Relaxed structures from a DFT study of interstitial Pd inside the layer in free-standing monolayer 2H-WSe2

They can include metastable forms and reference structures, such as a clean host or a free molecule. Learned potentials proposed many of the starting structures, and made any amorphous part.

A slab (PdSe72W36, charge -2, net moment 2 μB), relaxed in HSE06:
109
Lattice="19.7233 0 0 -9.8616 17.0809 0 0 0 19" pbc="T T F"
Se 8.087 16.056 7.531
Se 9.841 1.894 7.647
Se 13.149 1.893 7.626
Se 11.49 4.735 7.612
Se 14.798 4.728 7.614
Se -3.274 7.6 7.59
Se 6.561 7.575 7.647
Se 9.846 7.583 7.612
Se 13.142 7.588 7.589
Se -4.916 10.446 7.59
Se -1.63 10.446 7.608
Se 1.648 10.432 7.625
Se 4.923 10.426 7.629
Se 8.215 10.441 7.627
Se 11.494 10.451 7.615
Se -0.003 13.292 7.625
Se 3.279 13.28 7.619
Se 6.559 13.261 7.637
Se 1.629 16.131 7.628
Se 4.903 16.13 7.636
Se 6.533 1.887 7.741
Se 16.485 1.904 7.703
Se -1.614 4.739 7.709
Se 4.901 4.713 7.741
Se 8.188 4.727 7.662
Se 0.018 7.58 7.656
Se 3.287 7.57 7.68
Se -6.565 13.314 7.71
Se -3.288 13.306 7.657
Se 9.892 13.325 7.703
Se -1.663 16.142 7.68
Se 1.653 4.724 7.773
Se -4.944 16.15 7.773
Se 0.05 1.925 7.944
Se -8.17 16.162 7.947
Se 3.218 1.857 8.011
W -4.927 8.542 9.243
W 8.231 2.841 9.339
W 11.504 2.846 9.285
W 14.778 2.841 9.298
W -3.313 5.739 9.275
W 6.576 5.707 9.339
W 9.86 5.692 9.283
W 13.143 5.693 9.257
W 8.217 8.539 9.285
W 11.502 8.536 9.257
W -1.647 8.558 9.275
W 1.644 8.565 9.314
W 4.935 8.554 9.311
W -6.548 11.343 9.276
W -3.273 11.375 9.275
W 0.007 11.391 9.28
W 3.283 11.389 9.287
W 6.56 11.368 9.293
W 9.85 11.377 9.299
W -1.621 14.222 9.314
W 1.643 14.229 9.287
W 4.906 14.22 9.288
W 8.161 14.232 9.316
W 9.578 16.919 9.285
W 6.544 17.032 9.315
W 0.014 17.077 9.311
W 3.263 17.078 9.292
W -1.684 2.915 9.442
W 0.013 5.749 9.385
W 3.28 5.732 9.402
W -8.179 14.165 9.443
W -4.876 14.217 9.386
W -3.257 17.055 9.402
W 4.976 2.873 9.457
W 1.646 3.044 9.638
W -6.402 16.984 9.639
Se 11.513 4.753 10.933
Se 14.772 4.761 10.932
Se -3.308 7.627 10.928
Se 9.873 7.594 10.933
Se 13.151 7.593 10.907
Se -4.91 10.402 10.928
Se -1.637 10.442 10.938
Se 11.509 10.412 10.933
Se 9.895 1.897 10.971
Se 13.135 1.899 10.952
Se 16.37 1.872 10.994
Se 8.244 4.76 10.976
Se -1.728 4.885 11.006
Se 6.591 7.62 10.972
Se -0.022 7.675 10.986
Se 3.297 7.667 11.001
Se 8.212 10.426 10.953
Se 1.642 10.465 10.958
Se 4.922 10.451 10.962
Se -6.495 13.142 11.006
Se -3.225 13.224 10.986
Se 9.806 13.241 10.995
Se 0.022 13.271 10.958
Se 3.277 13.279 10.951
Se 6.535 13.257 10.96
Se -1.573 16.103 11.001
Se 1.651 16.118 10.961
Se 4.886 16.112 10.96
Pd 1.274 0.735 11.085
Se 6.654 1.897 11.061
Se 4.97 4.814 11.061
Se 8.105 16.067 11.061
Se 3.439 1.985 11.216
Se 1.646 4.967 11.173
Se -4.737 16.022 11.173
Se -0.206 2.464 11.468
Se -7.83 15.67 11.469

A slab (PdSe72W36), relaxed in r2SCAN+rVV10:
109
Lattice="19.7951 0 0 -9.8975 17.143 0 0 0 19" pbc="T T F"
Se 9.898 1.906 7.142
Se 8.248 4.761 7.143
Se 11.548 4.761 7.143
Se -3.299 7.617 7.142
Se 0 7.613 7.146
Se 3.3 7.617 7.142
Se 6.6 7.618 7.142
Se 9.898 7.62 7.143
Se 13.196 7.618 7.142
Se -4.95 10.477 7.142
Se -1.65 10.476 7.138
Se 1.651 10.476 7.138
Se 4.951 10.477 7.142
Se -3.304 13.336 7.147
Se 0 13.334 7.138
Se 3.304 13.336 7.146
Se -1.651 16.192 7.142
Se 1.651 16.192 7.142
Se 3.294 1.901 7.178
Se 6.593 1.906 7.153
Se 13.202 1.906 7.153
Se 16.502 1.901 7.178
Se -1.648 4.754 7.163
Se 1.649 4.754 7.163
Se 4.948 4.756 7.153
Se 14.848 4.756 7.153
Se 8.252 10.48 7.153
Se 11.543 10.48 7.153
Se -6.604 13.339 7.164
Se 6.605 13.339 7.164
Se 9.898 13.34 7.178
Se -4.956 16.193 7.164
Se 4.957 16.193 7.163
Se 0 1.871 7.252
Se -8.277 16.207 7.252
Se 8.277 16.207 7.252
W 6.607 -0.001 8.816
W 9.898 0 8.806
W 13.189 -0.001 8.816
W 4.952 2.859 8.829
W 8.25 2.858 8.81
W 11.545 2.858 8.81
W 14.844 2.859 8.829
W -3.302 5.721 8.816
W 0 5.719 8.825
W 3.303 5.722 8.816
W 6.601 5.715 8.81
W 9.898 5.714 8.807
W 13.195 5.715 8.81
W -4.949 8.571 8.806
W -1.65 8.574 8.806
W 1.651 8.574 8.806
W 4.949 8.571 8.806
W 8.248 8.569 8.81
W 11.547 8.569 8.81
W -6.594 11.422 8.816
W -3.297 11.427 8.806
W 0 11.429 8.803
W 3.298 11.427 8.806
W 6.594 11.422 8.816
W 9.898 11.425 8.829
W -4.944 14.283 8.825
W -1.647 14.285 8.806
W 1.648 14.285 8.806
W 4.945 14.283 8.825
W 3.325 0.007 8.855
W 16.47 0.007 8.855
W 1.669 2.876 8.855
W 18.127 2.876 8.855
W 8.241 14.26 8.855
W 11.554 14.26 8.855
W 0 0 8.957
Se 3.317 1.915 10.515
Se 6.611 1.906 10.482
Se 9.898 1.904 10.473
Se 13.185 1.906 10.482
Se 16.479 1.915 10.515
Se -1.662 4.797 10.498
Se 1.663 4.797 10.498
Se 4.956 4.772 10.482
Se 8.251 4.763 10.474
Se 11.545 4.763 10.474
Se 14.84 4.772 10.482
Se -3.301 7.629 10.475
Se 0 7.632 10.476
Se 3.302 7.629 10.475
Se 6.598 7.619 10.473
Se 9.898 7.616 10.474
Se 13.198 7.619 10.473
Se -4.941 10.469 10.475
Se -1.647 10.478 10.47
Se 1.648 10.478 10.47
Se 4.942 10.47 10.474
Se 8.243 10.465 10.482
Se 11.553 10.465 10.482
Se -6.574 13.305 10.498
Se -3.288 13.327 10.477
Se 0 13.331 10.47
Se 3.288 13.327 10.476
Se 6.575 13.305 10.498
Se 9.898 13.313 10.515
Se -4.912 16.184 10.498
Se -1.64 16.187 10.475
Se 1.64 16.187 10.475
Se 4.912 16.184 10.498
Se 0 2.051 10.57
Se -8.121 16.117 10.57
Se 8.121 16.117 10.57
Pd 0 0 11.862

A slab (PdSe72W36), relaxed in HSE06:
109
Lattice="19.7233 0 0 -9.8616 17.0809 0 0 0 19" pbc="T T F"
Se 3.283 1.895 7.143
Se 6.571 1.899 7.12
Se 9.863 1.899 7.111
Se 13.155 1.899 7.12
Se 16.443 1.895 7.143
Se -1.642 4.738 7.13
Se 1.643 4.737 7.13
Se 4.93 4.74 7.12
Se 8.218 4.744 7.111
Se 11.507 4.744 7.111
Se 14.795 4.74 7.12
Se -3.287 7.591 7.111
Se 0 7.587 7.116
Se 3.287 7.59 7.111
Se 6.575 7.59 7.111
Se 9.862 7.592 7.111
Se 13.148 7.591 7.111
Se -4.932 10.439 7.111
Se -1.644 10.438 7.109
Se 1.644 10.438 7.109
Se 4.932 10.439 7.111
Se 8.221 10.441 7.119
Se 11.502 10.441 7.119
Se -6.58 13.29 7.13
Se -3.291 13.288 7.116
Se 0.001 13.286 7.109
Se 3.292 13.288 7.115
Se 6.58 13.289 7.129
Se 9.862 13.29 7.142
Se -4.937 16.135 7.13
Se -1.644 16.133 7.111
Se 1.646 16.133 7.111
Se 4.94 16.135 7.13
Se 0.001 1.864 7.212
Se -8.246 16.148 7.211
Se 8.249 16.149 7.211
W 3.311 0.006 8.815
W 6.582 0 8.78
W 9.863 0 8.772
W 13.143 -0.001 8.78
W 16.415 0.006 8.815
W 4.935 2.848 8.791
W 8.221 2.848 8.774
W 11.505 2.848 8.774
W 14.791 2.849 8.791
W 1.662 2.863 8.815
W 18.064 2.864 8.815
W -3.29 5.701 8.78
W 0.001 5.698 8.788
W 3.291 5.7 8.78
W 6.577 5.694 8.774
W 9.863 5.693 8.772
W 13.148 5.695 8.774
W -4.931 8.541 8.771
W -1.644 8.543 8.772
W 1.644 8.542 8.772
W 4.931 8.54 8.771
W 8.218 8.538 8.774
W 11.505 8.538 8.774
W -6.571 11.381 8.78
W -3.286 11.386 8.772
W 0 11.388 8.77
W 3.286 11.386 8.772
W 6.57 11.381 8.78
W 9.861 11.383 8.79
W -4.927 14.232 8.788
W -1.641 14.234 8.772
W 1.642 14.234 8.772
W 4.928 14.232 8.788
W 8.212 14.211 8.814
W 11.512 14.211 8.814
W 0.002 -0.001 8.916
Se 6.587 1.899 10.443
Se 9.863 1.897 10.435
Se 13.14 1.899 10.442
Se 8.221 4.746 10.435
Se 11.504 4.746 10.435
Se 4.938 4.753 10.443
Se 14.787 4.754 10.442
Se -3.289 7.6 10.436
Se 0 7.603 10.438
Se 3.289 7.6 10.436
Se 6.574 7.591 10.434
Se 9.862 7.588 10.434
Se 13.149 7.592 10.434
Se -4.925 10.433 10.436
Se -1.642 10.44 10.433
Se 1.642 10.44 10.433
Se 4.924 10.432 10.436
Se 8.213 10.428 10.442
Se 11.509 10.428 10.442
Se -3.277 13.28 10.438
Se 0.001 13.283 10.433
Se 3.278 13.28 10.438
Se -1.634 16.13 10.436
Se 1.637 16.13 10.436
Se 3.306 1.908 10.471
Se 16.42 1.908 10.471
Se 0.001 2.029 10.52
Se -1.655 4.776 10.457
Se 1.656 4.775 10.457
Se -6.553 13.26 10.456
Se 6.554 13.259 10.456
Se 9.862 13.264 10.47
Se -8.104 16.065 10.52
Se -4.898 16.126 10.456
Se 4.9 16.126 10.456
Se 8.106 16.065 10.52
Pd 0.002 -0.001 11.891

A slab (PdSe72W36, charge +1, net moment 1 μB), relaxed in HSE06:
109
Lattice="19.7233 0 0 -9.8616 17.0809 0 0 0 19" pbc="T T F"
Se 7.662 15.81 7.424
Se 6.422 13.119 7.901
Se 4.711 16.083 7.901
Se 13.104 1.913 7.988
Se 16.461 1.958 7.951
Se 11.479 4.745 8.038
Se 14.782 4.77 8.012
Se -1.632 4.863 8.037
Se -3.292 7.621 8.039
Se 9.849 7.568 8.038
Se 13.139 7.586 8.025
Se -4.907 10.419 8.039
Se 4.885 10.384 8.022
Se 8.208 10.391 7.988
Se 11.522 10.416 8.012
Se -6.466 13.236 8.037
Se 3.194 13.231 7.983
Se 9.926 13.276 7.951
Se 1.574 16.119 8.022
Se 9.822 1.9 8.071
Se 0.011 2.052 8.119
Se 8.184 4.725 8.094
Se 1.657 4.907 8.063
Se -0.004 7.646 8.08
Se 3.291 7.608 8.097
Se 6.557 7.556 8.071
Se -1.637 10.442 8.053
Se 1.621 10.426 8.055
Se -3.242 13.253 8.08
Se -0.021 13.271 8.055
Se -8.08 16.064 8.119
Se -4.783 16.062 8.063
Se -1.627 16.127 8.096
Se 6.525 1.89 8.151
Se 4.899 4.705 8.151
Se 3.163 1.826 8.334
Pd 9.281 16.747 8.888
W 8.084 14.21 9.418
W 6.487 16.977 9.418
W 13.095 0.003 9.644
W 14.78 2.833 9.626
W 6.551 11.338 9.645
W 9.844 11.383 9.626
W 4.859 14.192 9.583
W 9.875 -0.001 9.735
W 11.498 2.847 9.697
W -1.671 3.008 9.706
W -3.302 5.73 9.696
W 9.853 5.688 9.719
W 13.137 5.692 9.687
W 8.214 8.533 9.697
W 11.498 8.53 9.687
W 14.778 8.531 9.7
W -1.662 8.571 9.728
W 1.641 8.572 9.75
W 4.937 8.552 9.735
W -6.551 11.355 9.696
W -3.27 11.356 9.728
W -0.002 11.386 9.728
W 3.271 11.38 9.695
W -8.092 14.129 9.706
W -1.618 14.216 9.75
W 1.63 14.223 9.694
W 4.92 2.841 9.85
W 8.208 2.836 9.768
W 6.561 5.69 9.768
W -0.007 5.784 9.768
W 3.288 5.756 9.801
W -4.855 14.182 9.768
W -3.233 17.05 9.801
W 1.589 3.252 9.882
W -6.251 16.83 9.882
W 1.304 0.752 9.978
Se 8.19 16.115 11.026
Se 16.449 1.789 11.197
Se 6.565 13.302 11.212
Se 9.774 13.35 11.197
Se 4.941 16.115 11.212
Se 13.172 1.889 11.323
Se 14.781 4.708 11.325
Se 11.468 10.446 11.325
Se 8.222 10.462 11.323
Se 3.299 13.292 11.333
Se 9.892 1.901 11.398
Se 11.512 4.74 11.364
Se -1.7 4.84 11.407
Se 8.232 4.753 11.412
Se -3.32 7.605 11.375
Se 6.593 7.615 11.398
Se 9.862 7.598 11.364
Se 13.13 7.58 11.358
Se -0.03 7.678 11.418
Se 3.309 7.675 11.43
Se -4.935 10.403 11.375
Se -1.638 10.441 11.403
Se 1.652 10.47 11.396
Se 4.939 10.469 11.364
Se -6.52 13.188 11.407
Se -3.227 13.215 11.418
Se 0.032 13.276 11.396
Se -1.56 16.109 11.43
Se 1.674 16.123 11.364
Se 3.226 1.863 11.489
Se 6.6 1.89 11.467
Se -0.055 2.165 11.532
Se 4.937 4.77 11.467
Se -8.014 15.95 11.531
Se 1.643 5.007 11.576
Se -4.704 16 11.576

A slab (PdSe72W36, charge -1, net moment 1 μB), relaxed in HSE06:
109
Lattice="19.7233 0 0 -9.8616 17.0809 0 0 0 19" pbc="T T F"
Se 3.297 1.903 7.143
Se 6.583 1.908 7.122
Se 9.875 1.907 7.111
Se 13.168 1.907 7.122
Se 16.455 1.903 7.143
Se -1.628 4.745 7.132
Se 1.656 4.745 7.133
Se 4.943 4.747 7.122
Se 14.807 4.747 7.122
Se 8.232 4.752 7.113
Se 11.52 4.753 7.113
Se -3.274 7.598 7.113
Se 0.014 7.594 7.116
Se 3.302 7.597 7.113
Se 6.59 7.599 7.111
Se 9.875 7.6 7.113
Se 13.162 7.598 7.111
Se -4.919 10.447 7.113
Se -1.63 10.445 7.11
Se 1.658 10.446 7.11
Se 4.946 10.446 7.113
Se 8.236 10.45 7.122
Se 11.516 10.45 7.122
Se -6.566 13.298 7.132
Se -3.278 13.296 7.116
Se 0.013 13.294 7.11
Se 3.306 13.295 7.116
Se 6.594 13.298 7.132
Se 9.875 13.298 7.143
Se -4.924 16.142 7.132
Se -1.63 16.141 7.113
Se 1.659 16.141 7.113
Se 4.952 16.142 7.132
Se 0.013 1.873 7.214
Se -8.231 16.157 7.214
Se 8.261 16.155 7.214
W 3.326 0.017 8.814
W 6.595 0.007 8.779
W 9.876 0.01 8.77
W 13.156 0.008 8.779
W 16.427 0.017 8.814
W -1.65 2.872 8.814
W 1.677 2.869 8.814
W 4.946 2.856 8.79
W 8.235 2.854 8.773
W 11.516 2.855 8.773
W 14.805 2.855 8.79
W -3.276 5.708 8.779
W 0.014 5.707 8.787
W 3.304 5.707 8.779
W 6.59 5.704 8.773
W 9.876 5.701 8.771
W 13.162 5.704 8.773
W -4.918 8.547 8.77
W -1.629 8.549 8.77
W 1.657 8.55 8.77
W 4.947 8.547 8.77
W 8.23 8.546 8.773
W 11.521 8.545 8.773
W -6.557 11.39 8.779
W -3.272 11.395 8.77
W 0.014 11.395 8.767
W 3.3 11.395 8.77
W 6.585 11.389 8.779
W 9.876 11.393 8.79
W -8.201 14.218 8.814
W -4.912 14.239 8.787
W -1.629 14.241 8.77
W 1.657 14.241 8.77
W 4.94 14.239 8.787
W 8.228 14.216 8.814
W 0.014 0.008 8.912
Se 6.599 1.907 10.438
Se 9.875 1.905 10.431
Se 13.152 1.907 10.438
Se 4.951 4.761 10.438
Se 8.235 4.753 10.43
Se 11.517 4.754 10.43
Se 14.8 4.761 10.438
Se -3.275 7.608 10.431
Se 0.014 7.611 10.435
Se 3.304 7.608 10.431
Se 6.588 7.6 10.431
Se 9.875 7.597 10.43
Se 13.164 7.599 10.431
Se -4.911 10.44 10.431
Se -1.627 10.447 10.427
Se 1.656 10.448 10.428
Se 4.938 10.44 10.431
Se 8.228 10.436 10.438
Se 11.524 10.436 10.438
Se -3.263 13.288 10.435
Se 0.013 13.29 10.427
Se 3.292 13.287 10.435
Se -1.621 16.137 10.431
Se 1.649 16.138 10.431
Se 3.319 1.915 10.469
Se 16.433 1.916 10.469
Se 0.013 2.035 10.514
Se -1.64 4.784 10.453
Se 1.669 4.784 10.452
Se -6.539 13.268 10.452
Se 6.567 13.268 10.453
Se 9.875 13.273 10.469
Se -8.092 16.076 10.514
Se -4.885 16.133 10.453
Se 4.912 16.134 10.452
Se 8.121 16.074 10.514
Pd 0.013 0.007 11.89

A slab (PdSe72W36, charge -1, net moment 1 μB), relaxed in HSE06:
109
Lattice="19.7233 0 0 -9.8616 17.0809 0 0 0 19" pbc="T T F"
Pd 0.004 0.002 7.107
Se 3.306 1.909 8.534
Se 16.422 1.909 8.533
Se 0.003 2.029 8.486
Se -1.653 4.778 8.549
Se 1.658 4.777 8.548
Se -6.551 13.26 8.548
Se 6.556 13.26 8.548
Se 9.865 13.267 8.533
Se -8.103 16.067 8.486
Se -4.895 16.127 8.549
Se 4.9 16.128 8.547
Se 8.108 16.069 8.485
Se 6.588 1.899 8.563
Se 9.864 1.898 8.572
Se 13.14 1.9 8.563
Se 8.222 4.747 8.571
Se 11.505 4.746 8.571
Se 4.939 4.755 8.564
Se 14.789 4.756 8.563
Se -3.287 7.601 8.57
Se 0.003 7.605 8.569
Se 3.291 7.601 8.57
Se 6.576 7.592 8.572
Se 9.864 7.589 8.571
Se 13.151 7.593 8.572
Se -4.922 10.433 8.57
Se -1.64 10.441 8.574
Se 1.644 10.44 8.574
Se 4.927 10.433 8.569
Se 8.215 10.429 8.563
Se 11.512 10.429 8.563
Se -3.275 13.28 8.569
Se 0.003 13.284 8.573
Se 3.279 13.28 8.568
Se -1.633 16.13 8.57
Se 1.637 16.13 8.569
W 0.002 0.001 10.088
W 3.312 0.007 10.186
W 6.584 0 10.223
W 9.864 0 10.232
W 13.144 0 10.222
W 16.414 0.007 10.186
W 4.937 2.849 10.212
W 8.221 2.848 10.229
W 11.507 2.848 10.228
W 14.791 2.85 10.211
W 1.664 2.866 10.187
W 18.066 2.865 10.186
W -3.288 5.702 10.223
W 0.002 5.699 10.215
W 3.292 5.702 10.223
W 6.578 5.695 10.229
W 9.864 5.694 10.231
W 13.149 5.695 10.229
W -4.928 8.541 10.232
W -1.643 8.544 10.232
W 1.648 8.543 10.232
W 4.933 8.541 10.232
W 8.221 8.539 10.228
W 11.507 8.539 10.229
W -6.568 11.383 10.223
W -3.285 11.386 10.232
W 0.002 11.388 10.234
W 3.288 11.386 10.231
W 6.572 11.383 10.222
W 9.863 11.385 10.211
W -4.926 14.233 10.215
W -1.638 14.234 10.232
W 1.644 14.235 10.231
W 4.93 14.233 10.214
W 8.214 14.213 10.185
W 11.515 14.21 10.187
Se 0.003 1.867 11.787
Se -8.244 16.148 11.787
Se 8.247 16.15 11.787
Se 3.284 1.896 11.857
Se 6.572 1.899 11.881
Se 9.864 1.9 11.889
Se 13.156 1.9 11.88
Se 16.444 1.895 11.855
Se -1.641 4.738 11.87
Se 1.645 4.738 11.87
Se 4.932 4.741 11.88
Se 8.219 4.745 11.889
Se 11.508 4.744 11.889
Se 14.797 4.741 11.88
Se -3.285 7.59 11.89
Se 0.003 7.588 11.885
Se 3.289 7.591 11.89
Se 6.578 7.591 11.889
Se 9.864 7.593 11.889
Se 13.149 7.592 11.889
Se -4.93 10.44 11.89
Se -1.643 10.44 11.892
Se 1.647 10.439 11.892
Se 4.935 10.441 11.889
Se 8.223 10.443 11.88
Se 11.504 10.442 11.88
Se -6.579 13.29 11.87
Se -3.29 13.288 11.885
Se 0.003 13.287 11.893
Se 3.294 13.289 11.884
Se 6.583 13.291 11.868
Se 9.864 13.293 11.856
Se -4.936 16.136 11.869
Se -1.643 16.134 11.89
Se 1.648 16.133 11.889
Se 4.941 16.136 11.869

A slab (PdSe72W36, charge -2), relaxed in HSE06:
109
Lattice="19.7233 0 0 -9.8616 17.0809 0 0 0 19" pbc="T T F"
Se 14.783 4.742 7.549
Se -3.289 7.623 7.539
Se 13.125 7.603 7.548
Se 8.139 16.066 7.544
Se 9.821 1.899 7.6
Se 13.129 1.896 7.57
Se 8.174 4.736 7.624
Se 11.472 4.746 7.567
Se -1.635 4.776 7.626
Se 0.013 7.599 7.606
Se 3.289 7.583 7.648
Se 6.555 7.588 7.622
Se 9.832 7.599 7.581
Se 1.646 10.443 7.591
Se 4.93 10.446 7.611
Se -4.935 10.464 7.554
Se -1.639 10.459 7.565
Se 8.208 10.46 7.614
Se 11.479 10.469 7.599
Se -3.304 13.314 7.625
Se -0.011 13.297 7.584
Se 3.278 13.282 7.591
Se -1.683 16.145 7.637
Se 1.608 16.13 7.582
Se 4.877 16.116 7.583
Se 6.516 1.891 7.703
Se 16.457 1.878 7.653
Se 1.653 4.75 7.716
Se 4.894 4.715 7.704
Se -6.585 13.341 7.696
Se 6.582 13.297 7.653
Se 9.888 13.347 7.718
Se -4.97 16.146 7.729
Se 0.064 2.035 7.766
Se 3.213 1.842 7.975
Se -8.332 16.239 8.079
W 13.104 0 9.242
W 11.488 2.849 9.233
W 14.753 2.86 9.23
W 9.845 5.702 9.244
W 13.137 5.698 9.206
W 16.39 5.751 9.214
W 11.491 8.542 9.228
W -4.939 8.555 9.2
W -1.655 8.567 9.227
W -3.282 11.379 9.237
W -0.003 11.399 9.241
W 1.631 14.232 9.248
W 9.856 0.001 9.263
W 19.204 0.177 9.327
W 8.216 2.845 9.299
W -1.648 2.938 9.338
W 6.566 5.712 9.306
W -0.002 5.76 9.321
W 8.209 8.55 9.264
W 1.636 8.573 9.275
W 4.931 8.566 9.285
W -6.552 11.36 9.255
W 3.276 11.396 9.26
W 6.561 11.385 9.285
W 9.838 11.386 9.296
W -1.63 14.227 9.274
W 4.886 14.24 9.27
W 8.189 14.266 9.348
W 6.517 16.962 9.278
W 4.962 2.873 9.421
W 3.274 5.736 9.363
W -4.882 14.229 9.362
W -3.278 17.054 9.363
W 11.537 14.14 9.459
W 1.622 3.053 9.563
W -6.395 16.963 9.611
Pd 1.273 0.697 10.923
Se 9.884 1.902 10.925
Se 13.128 1.91 10.894
Se 16.364 1.877 10.897
Se 8.235 4.761 10.939
Se 11.506 4.756 10.882
Se 14.767 4.763 10.876
Se -1.74 4.882 10.936
Se -3.317 7.631 10.877
Se 6.58 7.621 10.944
Se 9.866 7.595 10.904
Se 13.147 7.591 10.864
Se -0.035 7.675 10.936
Se -4.912 10.402 10.894
Se -1.645 10.444 10.897
Se 8.202 10.427 10.946
Se 11.511 10.411 10.911
Se 1.628 10.468 10.922
Se 4.913 10.46 10.941
Se -3.225 13.227 10.949
Se 0.012 13.277 10.919
Se 3.258 13.286 10.924
Se 1.63 16.127 10.915
Se 4.847 16.124 10.94
Se 6.642 1.898 11.022
Se 4.958 4.815 11.024
Se 3.286 7.671 10.965
Se -6.473 13.135 11.002
Se 9.813 13.235 11.01
Se 6.52 13.281 10.95
Se -1.584 16.109 10.957
Se 1.624 4.969 11.113
Se 8.063 16.096 11.107
Se 3.41 1.998 11.182
Se -4.733 16.024 11.158
Se -0.222 2.428 11.361
Se -7.848 15.662 11.461

A slab (PdSe72W36, charge +2), relaxed in rev-vdW-DF2:
109
Lattice="19.8263 0 0 -9.9132 17.1701 0 0 0 19" pbc="T T F"
Se 7.723 15.906 7.4
Se 16.549 1.972 7.92
Se 6.466 13.19 7.872
Se 3.217 13.304 7.949
Se 9.982 13.346 7.92
Se 4.743 16.175 7.873
Se 9.881 1.915 8.039
Se 13.176 1.924 7.956
Se 11.544 4.773 8.008
Se 14.86 4.792 7.981
Se -1.632 4.868 8.018
Se 1.676 4.932 8.02
Se 6.599 7.6 8.039
Se 9.905 7.611 8.008
Se 13.21 7.627 7.991
Se -3.309 7.654 8.009
Se -0.003 7.68 8.049
Se 4.915 10.441 7.99
Se 8.254 10.448 7.955
Se -4.939 10.478 8.009
Se -1.647 10.496 8.02
Se 1.631 10.481 8.022
Se 11.579 10.473 7.981
Se -6.513 13.322 8.018
Se -3.263 13.328 8.048
Se -0.021 13.342 8.022
Se -4.804 16.155 8.02
Se 1.587 16.206 7.99
Se 6.571 1.904 8.12
Se 0.032 2.054 8.076
Se 4.935 4.738 8.12
Se 8.235 4.755 8.062
Se 3.315 7.65 8.065
Se -8.118 16.171 8.076
Se -1.63 16.217 8.064
Se 3.202 1.849 8.306
Pd 9.332 16.834 8.919
W 8.138 14.291 9.413
W 6.533 17.073 9.413
W 13.167 0.01 9.636
W 14.858 2.846 9.619
W 6.592 11.398 9.636
W 9.894 11.445 9.619
W 4.891 14.27 9.572
W 9.933 0.005 9.724
W 11.565 2.864 9.688
W -1.666 2.987 9.699
W 9.91 5.722 9.709
W 13.21 5.726 9.678
W 16.506 5.747 9.685
W -1.67 8.612 9.716
W 1.654 8.614 9.738
W 4.971 8.599 9.724
W 8.263 8.584 9.688
W 11.564 8.577 9.678
W 14.852 8.575 9.689
W -3.29 11.418 9.716
W -0.003 11.445 9.715
W 3.292 11.442 9.682
W 13.23 11.422 9.685
W -8.16 14.234 9.699
W -1.626 14.296 9.738
W 1.642 14.3 9.682
W 4.963 2.865 9.841
W 8.262 2.857 9.758
W 6.605 5.726 9.758
W 0.002 5.802 9.757
W 3.311 5.787 9.791
W -4.887 14.271 9.757
W -3.247 17.144 9.791
W 1.611 3.292 9.876
W -6.256 16.919 9.876
W 1.343 0.775 9.968
Se 8.257 16.214 11.032
Se 16.538 1.813 11.221
Se 6.602 13.371 11.224
Se 9.838 13.416 11.221
Se 4.967 16.202 11.224
Se 13.242 1.9 11.338
Se 14.859 4.733 11.338
Se 8.266 10.518 11.338
Se 11.528 10.502 11.338
Se 3.319 13.363 11.342
Se 9.951 1.915 11.41
Se -1.7 4.849 11.406
Se 8.283 4.782 11.424
Se 11.576 4.769 11.376
Se -3.335 7.639 11.383
Se 9.918 7.641 11.376
Se 13.202 7.622 11.372
Se -0.029 7.713 11.425
Se 3.333 7.719 11.439
Se 6.634 7.66 11.41
Se -4.965 10.462 11.383
Se -1.648 10.495 11.411
Se 1.662 10.525 11.403
Se 4.966 10.526 11.374
Se -6.564 13.273 11.406
Se -3.247 13.289 11.425
Se 0.033 13.347 11.403
Se -1.562 16.197 11.439
Se 1.686 16.208 11.374
Se 3.263 1.884 11.5
Se 6.647 1.904 11.479
Se 4.973 4.804 11.479
Se -0.032 2.17 11.555
Se 1.664 5.036 11.6
Se -8.049 16.058 11.555
Se -4.72 16.093 11.6
